Relaxed crystal structures

Ti3Si2N6 (R-3m), relaxed in r2SCAN:
{"group": "R-3m", "cell": {"a": 2.953, "c": 44.033}, "sites": [["Ti", "3a", 0, 0, 0], ["Ti", "6c", 0, 0, 0.3895], ["Si", "6c", 0, 0, 0.121], ["N", "6c", 0, 0, 0.6948], ["N", "6c", 0, 0, 0.0814], ["N", "6c", 0, 0, 0.7985]]}

Ti3W2N6 (R-3m), relaxed in r2SCAN:
{"group": "R-3m", "cell": {"a": 2.946, "c": 45.716}, "sites": [["Ti", "3a", 0, 0, 0], ["Ti", "6c", 0, 0, 0.3866], ["W", "6c", 0, 0, 0.7788], ["N", "6c", 0, 0, 0.6941], ["N", "6c", 0, 0, 0.0815], ["N", "6c", 0, 0, 0.1359]]}

Ti3Si2N6 (R-3m), no spin, relaxed in r2SCAN:
{"group": "R-3m", "cell": {"a": 2.956, "c": 44.051}, "sites": [["Ti", "3a", 0, 0, 0], ["Ti", "6c", 0, 0, 0.7227], ["Si", "6c", 0, 0, 0.1208], ["N", "6c", 0, 0, 0.3615], ["N", "6c", 0, 0, 0.0812], ["N", "6c", 0, 0, 0.7985]]}

Ti3GeSiN6 (P21/m), relaxed in r2SCAN:
{"group": "P2_1/m", "cell": {"a": 5.186, "b": 2.993, "c": 14.809, "beta": 96.63}, "sites": [["Ti", "2e", 0.2497, 0.25, -0.0002], ["Ti", "2e", 0.6384, 0.25, 0.1667], ["Ti", "2e", 0.139, 0.75, 0.1671], ["Si", "2e", 0.3686, 0.25, 0.3615], ["Ge", "2e", 0.8705, 0.75, 0.3652], ["N", "2e", 0.9446, 0.25, 0.0835], ["N", "2e", 0.4436, 0.75, 0.0835], ["N", "2e", 0.3299, 0.25, 0.2432], ["N", "2e", 0.8288, 0.75, 0.2392], ["N", "2e", 0.0633, 0.25, 0.4013], ["N", "2e", 0.5329, 0.75, 0.3964]]}

AlTi3SiN6 (P21/m), relaxed in r2SCAN:
{"group": "P2_1/m", "cell": {"a": 5.206, "b": 2.999, "c": 14.355, "beta": 95.36}, "sites": [["Ti", "2e", 0.2505, 0.25, 0.0006], ["Ti", "2e", 0.6339, 0.25, 0.1792], ["Ti", "2e", 0.1189, 0.75, 0.1781], ["Si", "2e", 0.3604, 0.25, 0.3739], ["Al", "2e", 0.8691, 0.75, 0.4314], ["N", "2e", 0.9402, 0.25, 0.0851], ["N", "2e", 0.437, 0.75, 0.0838], ["N", "2e", 0.3113, 0.25, 0.2493], ["N", "2e", 0.8124, 0.75, 0.2401], ["N", "2e", 0.0731, 0.25, 0.426], ["N", "2e", 0.5198, 0.75, 0.4029]]}

Ti3GeSiN6 (P21/m), no spin, relaxed in r2SCAN:
{"group": "P2_1/m", "cell": {"a": 5.185, "b": 2.993, "c": 14.809, "beta": 96.62}, "sites": [["Ti", "2e", 0.2497, 0.25, -0.0002], ["Ti", "2e", 0.6387, 0.25, 0.1667], ["Ti", "2e", 0.1392, 0.75, 0.1671], ["Si", "2e", 0.3685, 0.25, 0.3615], ["Ge", "2e", 0.8704, 0.75, 0.3653], ["N", "2e", 0.9447, 0.25, 0.0835], ["N", "2e", 0.4437, 0.75, 0.0835], ["N", "2e", 0.3299, 0.25, 0.2431], ["N", "2e", 0.8288, 0.75, 0.2392], ["N", "2e", 0.0632, 0.25, 0.4013], ["N", "2e", 0.5328, 0.75, 0.3963]]}

Ti3V2N6 (P21/m), relaxed in r2SCAN:
{"group": "P2_1/m", "cell": {"a": 5.148, "b": 2.966, "c": 14.661, "beta": 90.04}, "sites": [["Ti", "2e", 0.081, 0.25, 0.3317], ["Ti", "2e", 0.4182, 0.25, 0.6676], ["Ti", "2e", 0.7499, 0.25, 0.4998], ["V", "2e", 0.0904, 0.25, 0.8517], ["V", "2e", 0.421, 0.25, 0.1649], ["N", "2e", 0.0698, 0.25, 0.1034], ["N", "2e", 0.0836, 0.25, 0.5836], ["N", "2e", 0.4135, 0.25, 0.8963], ["N", "2e", 0.4165, 0.25, 0.4159], ["N", "2e", 0.7504, 0.25, 0.2524], ["N", "2e", 0.7515, 0.25, 0.747]]}

NaHfTi2N4 (R-3m), relaxed in r2SCAN:
{"group": "R-3m", "cell": {"a": 3.083, "c": 31.996}, "sites": [["Hf", "3a", 0, 0, 0], ["Na", "3b", 0, 0, 0.5], ["Ti", "6c", 0, 0, 0.7499], ["N", "6c", 0, 0, 0.3742], ["N", "6c", 0, 0, 0.112]]}

KTi6N8 (P21/m), relaxed in PBEsol:
{"group": "P2_1/m", "cell": {"a": 5.174, "b": 5.975, "c": 11.493, "beta": 90.97}, "sites": [["K", "2e", 0.2915, 0.25, 0.5044], ["Ti", "2e", -0.0011, 0.25, -0.001], ["Ti", "2b", 0.5, 0, 0], ["Ti", "2e", 0.3429, 0.25, 0.2224], ["Ti", "2e", 0.3405, 0.75, 0.2275], ["Ti", "4f", 0.842, 0.0009, 0.2259], ["N", "2e", 0.6704, 0.25, 0.1029], ["N", "2e", 0.6701, 0.75, 0.1026], ["N", "4f", 0.1708, -0.0004, 0.1029], ["N", "2e", 0.013, 0.25, 0.2989], ["N", "2e", 0.0097, 0.75, 0.301], ["N", "4f", 0.511, 0.0008, 0.3014]]}

Ti2NbN4 (Cmmm), relaxed in PBEsol:
{"group": "Cmmm", "cell": {"a": 5.958, "b": 8.327, "c": 3.017}, "sites": [["Nb", "2a", 0, 0, 0], ["Ti", "4f", 0.25, 0.25, 0.5], ["N", "4h", 0.2358, 0, 0.5], ["N", "4i", 0, 0.2498, 0]]}

HfTi2SbN2 (P63/mmc), relaxed in PBEsol:
{"group": "P6_3/mmc", "cell": {"a": 3.184, "c": 18.059}, "sites": [["Hf", "2a", 0, 0, 0], ["Sb", "2b", 0, 0, 0.25], ["Ti", "4f", "1/3", "2/3", 0.1294], ["N", "4f", "1/3", "2/3", 0.5725]]}

NaHfTi2N4 (R3m), relaxed in r2SCAN:
{"group": "R3m", "cell": {"a": 3.096, "c": 31.941}, "sites": [["Ti", "3a", 0, 0, 0], ["Ti", "3a", 0, 0, 0.2543], ["Hf", "3a", 0, 0, 0.7501], ["Na", "3a", 0, 0, 0.504], ["N", "3a", 0, 0, 0.3715], ["N", "3a", 0, 0, 0.1161], ["N", "3a", 0, 0, 0.6297], ["N", "3a", 0, 0, 0.8923]]}

Na2Ti9N12 (C2/m), relaxed in r2SCAN:
{"group": "C2/m", "cell": {"a": 5.204, "b": 9.012, "c": 10.777, "beta": 99.25}, "sites": [["Na", "4h", 0, 0.1667, 0.5], ["Ti", "2a", 0, 0, 0], ["Ti", "4g", 0, 0.3328, 0], ["Ti", "4i", 0.7459, 0, 0.2443], ["Ti", "8j", 0.7495, 0.3345, 0.2443], ["N", "4i", 0.3711, 0, 0.1133], ["N", "8j", 0.3706, 0.3334, 0.1122], ["N", "4i", 0.105, 0, 0.3275], ["N", "8j", 0.1112, 0.3313, 0.3275]]}

Na2Ti9N12 (C2/m), relaxed in PBEsol:
{"group": "C2/m", "cell": {"a": 5.17, "b": 8.954, "c": 10.742, "beta": 99.23}, "sites": [["Na", "4h", 0, 0.1667, 0.5], ["Ti", "2a", 0, 0, 0], ["Ti", "4g", 0, 0.3329, 0], ["Ti", "4i", 0.7456, 0, 0.2428], ["Ti", "8j", 0.7488, 0.3344, 0.2428], ["N", "4i", 0.3711, 0, 0.1131], ["N", "8j", 0.3707, 0.3334, 0.1123], ["N", "4i", 0.1056, 0, 0.3273], ["N", "8j", 0.1109, 0.3316, 0.3273]]}

Li2Ti9N12 (C2/m), relaxed in PBEsol:
{"group": "C2/m", "cell": {"a": 5.153, "b": 8.925, "c": 10.055, "beta": 99.83}, "sites": [["Li", "4h", 0, 0.1667, 0.5], ["Ti", "2a", 0, 0, 0], ["Ti", "4g", 0, 0.3328, 0], ["Ti", "4i", 0.7502, 0, 0.2601], ["Ti", "8j", 0.7549, 0.3349, 0.2601], ["N", "4i", 0.3738, 0, 0.1213], ["N", "8j", 0.3734, 0.3334, 0.1205], ["N", "4i", 0.1106, 0, 0.3511], ["N", "8j", 0.1201, 0.3302, 0.3511]]}

Na3Ti14N18 (P-31m), relaxed in r2SCAN:
{"group": "P-31m", "cell": {"a": 5.212, "c": 15.529}, "sites": [["Na", "1a", 0, 0, 0], ["Na", "2d", "1/3", "2/3", 0.5], ["Ti", "2c", "1/3", "2/3", 0], ["Ti", "6k", 0.6706, 0, 0.1568], ["Ti", "6k", 0.3305, 0, 0.3252], ["N", "6k", 0.3451, 0, 0.0833], ["N", "2e", 0, 0, 0.2367], ["N", "4h", "1/3", "2/3", 0.2343], ["N", "6k", 0.6623, 0, 0.3818]]}

Na3Ti14N18 (P-31m), relaxed in r2SCAN:
{"group": "P-31m", "cell": {"a": 5.2, "c": 15.275}, "sites": [["Na", "1b", 0, 0, 0.5], ["Na", "2d", "1/3", "2/3", 0.5], ["Ti", "2c", "1/3", "2/3", 0], ["Ti", "6k", 0.677, 0, 0.1531], ["Ti", "6k", 0.3342, 0, 0.3234], ["N", "6k", 0.3424, 0, 0.0818], ["N", "2e", 0, 0, 0.2366], ["N", "4h", "1/3", "2/3", 0.2357], ["N", "6k", 0.6662, 0, 0.3854]]}

Na3Ti14N18 (C2/m), relaxed in r2SCAN:
{"group": "C2/m", "cell": {"a": 5.208, "b": 9.08, "c": 14.673, "beta": 89.72}, "sites": [["Ti", "4g", 0, 0.3341, 0], ["Ti", "4i", 0.6713, 0, 0.1611], ["Ti", "8j", 0.6615, 0.3386, 0.1611], ["Na", "4i", 0.317, 0, 0.3326], ["Ti", "8j", 0.321, 0.3348, 0.3321], ["Na", "2c", 0, 0, 0.5], ["Ti", "4h", 0, 0.3352, 0.5], ["N", "4i", 0.3438, 0, 0.0842], ["N", "8j", 0.3256, 0.3273, 0.0847], ["N", "4i", 0.9803, 0, 0.2439], ["N", "8j", 0.0069, 0.3246, 0.2439], ["N", "4i", 0.6654, 0, 0.4141], ["N", "8j", 0.6634, 0.3091, 0.4152]]}
